Relaxed structures from a DFT study of CoCp2 adsorbed on a free sheet of graphene

They can include metastable forms and reference structures, such as a clean host or a free molecule. Learned potentials proposed many of the starting structures, and made any amorphous part.

A slab (C60CoH10, net moment 0.7 μB), relaxed in r2SCAN+rVV10 with the first atom held:
71
Lattice="12.2736 0 0 -6.1368 10.6293 0 0 0 21" pbc="T T F"
C 0 0 5.001
C 2.455 0 5.006
C 4.91 0 5.011
C 7.364 0 5.012
C 9.819 0 5.005
C 0 1.417 4.989
C 2.455 1.417 5.002
C 4.91 1.417 5.012
C 7.364 1.417 5.01
C 9.819 1.417 4.995
C -1.227 2.126 4.98
C 1.228 2.126 4.988
C 3.683 2.126 5.006
C 6.137 2.126 5.011
C 8.592 2.126 4.998
C -1.227 3.543 4.961
C 1.228 3.543 4.975
C 3.683 3.543 5.002
C 6.137 3.543 5.007
C 8.592 3.543 4.987
C -2.454 4.252 4.966
C 0 4.252 4.959
C 2.456 4.252 4.99
C 4.91 4.252 5.007
C 7.364 4.252 4.998
C -2.454 5.669 4.967
C 0.001 5.669 4.962
C 2.456 5.669 4.992
C 4.91 5.669 5.007
C 7.364 5.669 4.997
C -3.682 6.378 4.986
C -1.227 6.378 4.965
C 1.228 6.378 4.981
C 3.683 6.378 5.004
C 6.137 6.378 5.006
C -3.682 7.796 4.997
C -1.227 7.795 4.987
C 1.228 7.796 4.996
C 3.683 7.795 5.007
C 6.137 7.795 5.007
C -4.909 8.504 5.005
C -2.454 8.504 4.998
C 0 8.504 4.998
C 2.455 8.504 5.006
C 4.91 8.504 5.008
C -4.909 9.921 5.005
C -2.454 9.921 5.008
C 0 9.921 5.01
C 2.455 9.921 5.01
C 4.91 9.921 5.005
H 0.205 3.33 7.498
H 9.785 3.266 7.545
H -2.549 6.566 7.548
H 0.144 6.623 7.521
C -1.844 3.251 8.411
C -0.407 3.287 8.386
C -1.913 6.602 8.419
C -0.475 6.632 8.405
Co -1.145 4.939 9.377
C 0.06 3.264 9.72
C -0.019 6.664 9.742
C 10.013 3.215 9.76
C -2.34 6.609 9.766
H 1.09 3.307 10.036
H 8.994 3.213 10.114
H -3.36 6.562 10.112
H 1.01 6.664 10.066
C -1.085 3.289 10.573
C -1.169 6.58 10.586
H -1.067 3.322 11.652
H -1.157 6.539 11.665

A slab (C60CoH10, net moment 0.8 μB), relaxed in r2SCAN+rVV10 with the first atom held:
71
Lattice="12.2736 0 0 -6.1368 10.6293 0 0 0 21" pbc="T T F"
C 0 0 5.001
C 2.454 0 5.007
C 4.909 0 5.015
C 7.364 0 5.017
C 9.819 0 5.009
C 0 1.417 4.981
C 2.454 1.417 4.996
C 4.909 1.417 5.015
C 7.364 1.417 5.016
C 9.819 1.417 4.997
C -1.227 2.126 4.975
C 1.227 2.126 4.975
C 3.682 2.126 5.005
C 6.137 2.126 5.017
C 8.592 2.126 5.005
C -1.227 3.543 4.959
C 1.227 3.543 4.962
C 3.682 3.543 5.001
C 6.137 3.543 5.016
C 8.592 3.543 4.999
C -2.454 4.251 4.976
C 0 4.251 4.95
C 2.454 4.251 4.982
C 4.909 4.251 5.013
C 7.364 4.251 5.011
C -2.454 5.669 4.982
C 0 5.668 4.962
C 2.454 5.668 4.99
C 4.909 5.669 5.014
C 7.364 5.669 5.011
C -3.682 6.377 5.002
C -1.227 6.377 4.975
C 1.227 6.377 4.981
C 3.682 6.377 5.008
C 6.137 6.377 5.017
C -3.682 7.794 5.008
C -1.227 7.794 4.997
C 1.227 7.794 5.001
C 3.682 7.794 5.013
C 6.137 7.794 5.016
C -4.91 8.503 5.013
C -2.455 8.503 5.007
C 0 8.503 5.005
C 2.454 8.503 5.012
C 4.909 8.503 5.016
C -4.909 9.92 5.008
C -2.455 9.92 5.012
C 0 9.92 5.015
C 2.455 9.92 5.015
C 4.91 9.92 5.009
H 1.285 2.338 8.211
H 10.868 2.275 8.226
C -0.787 3.16 8.216
C 0.624 3.191 8.197
C -1.268 4.517 8.204
H -2.305 4.815 8.203
C -0.152 5.38 8.182
H -0.175 6.459 8.179
C 1.019 4.563 8.253
H 2.037 4.924 8.283
Co -0.132 4.168 9.894
H 10.812 2.296 11.524
H -2.34 4.842 11.509
H 2.002 4.915 11.541
H 1.228 2.337 11.602
C -0.837 3.176 11.559
C 0.575 3.195 11.613
C -1.307 4.536 11.552
C 0.982 4.563 11.562
C -0.184 5.391 11.596
H -0.198 6.469 11.571

A slab (C60CoH10, net moment 0.7 μB), relaxed in r2SCAN+rVV10 with the first atom held:
71
Lattice="12.2736 0 0 -6.1368 10.6293 0 0 0 21" pbc="T T F"
C 0 0 5.001
C 2.455 0 5.031
C 4.909 0 5.043
C 7.364 0 5.031
C 9.819 0 5
C 0 1.417 5.002
C 2.455 1.417 5.031
C 4.91 1.417 5.043
C 7.364 1.417 5.03
C 9.819 1.417 4.999
C -1.227 2.126 5
C 1.228 2.126 5.02
C 3.682 2.126 5.042
C 6.137 2.126 5.041
C 8.591 2.126 5.017
C -1.227 3.543 5.02
C 1.228 3.543 5.033
C 3.682 3.543 5.045
C 6.137 3.543 5.044
C 8.592 3.543 5.03
C -2.455 4.252 5.032
C 0 4.252 5.033
C 2.455 4.252 5.044
C 4.91 4.252 5.047
C 7.364 4.252 5.042
C -2.455 5.669 5.043
C 0 5.669 5.044
C 2.455 5.669 5.046
C 4.91 5.669 5.046
C 7.364 5.669 5.045
C -3.682 6.377 5.045
C -1.227 6.377 5.046
C 1.227 6.377 5.046
C 3.682 6.377 5.044
C 6.137 6.377 5.043
C -3.682 7.794 5.042
C -1.227 7.794 5.047
C 1.227 7.794 5.044
C 3.682 7.794 5.032
C 6.137 7.794 5.031
C -4.909 8.503 5.03
C -2.455 8.503 5.044
C 0 8.503 5.045
C 2.455 8.503 5.032
C 4.909 8.503 5.02
C -4.909 9.92 5.018
C -2.454 9.92 5.041
C 0 9.92 5.042
C 2.455 9.92 5.019
C 4.91 9.92 5
H 9.698 2.323 7.543
H 6.264 9.661 7.543
H 0.114 2.398 7.6
H 3.573 9.621 7.575
C 10.318 2.354 8.425
C 4.224 9.611 8.436
C 5.635 9.626 8.418
C -0.545 2.397 8.455
Co 11.037 0.678 9.419
C 9.848 2.31 9.781
C -0.141 2.353 9.829
C 3.798 9.621 9.809
C 6.083 9.681 9.778
H 8.813 2.254 10.082
H 2.772 9.629 10.145
H -5.16 9.737 10.094
H 0.88 2.34 10.18
C -1.306 2.371 10.649
C 4.948 9.606 10.636
H -1.33 2.339 11.726
H 4.96 9.628 11.715

A slab (C60CoH10, net moment 0.7 μB), relaxed in r2SCAN+rVV10 with the first atom held:
71
Lattice="12.2736 0 0 -6.1368 10.6293 0 0 0 21" pbc="T T F"
C 0 0 5.001
C 0 5.669 4.938
C -1.227 6.378 4.938
C 1.227 6.377 4.938
C -1.227 7.795 4.94
C 1.227 7.795 4.937
C 0 8.503 4.938
C 2.454 0 4.991
C 4.909 0 4.974
C 7.364 0 4.973
C 9.819 0 4.989
C 0 1.417 4.997
C 2.455 1.417 4.993
C 4.91 1.417 4.986
C 7.364 1.417 4.985
C 9.819 1.417 4.991
C -1.227 2.126 4.991
C 1.227 2.126 4.992
C 3.682 2.126 4.99
C 6.137 2.126 4.987
C 8.591 2.126 4.988
C -1.227 3.543 4.975
C 1.227 3.543 4.976
C 3.683 3.543 4.986
C 6.137 3.543 4.989
C 8.591 3.543 4.984
C -2.455 4.251 4.972
C 0 4.251 4.962
C 2.455 4.251 4.974
C 4.91 4.251 4.986
C 7.364 4.251 4.986
C -2.455 5.669 4.958
C 2.455 5.669 4.959
C 4.91 5.669 4.983
C 7.364 5.669 4.983
C -3.683 6.377 4.972
C 3.683 6.377 4.972
C 6.137 6.377 4.987
C -3.682 7.795 4.975
C 3.683 7.795 4.973
C 6.137 7.795 4.99
C -4.91 8.503 4.989
C -2.455 8.503 4.962
C 2.455 8.503 4.958
C 4.91 8.503 4.988
C -4.909 9.921 4.996
C -2.455 9.921 4.976
C 0 9.921 4.959
C 2.455 9.921 4.973
C 4.91 9.921 4.994
H -1.369 5.438 7.5
H 1.323 5.438 7.509
H 1.369 8.726 7.49
H -1.322 8.833 7.51
C -0.734 5.413 8.371
C 0.683 5.426 8.378
C -0.676 8.835 8.374
C 0.739 8.766 8.366
Co 0.013 7.111 9.353
C 1.129 5.414 9.744
C -1.163 5.484 9.727
C -1.093 8.786 9.735
C 1.2 8.764 9.727
H 2.232 8.716 10.039
H 2.159 5.421 10.068
H -2.188 5.539 10.06
H -2.116 8.773 10.08
C -0.01 5.426 10.577
C 0.07 8.8 10.573
H -0.016 5.457 11.655
H 0.075 8.772 11.651
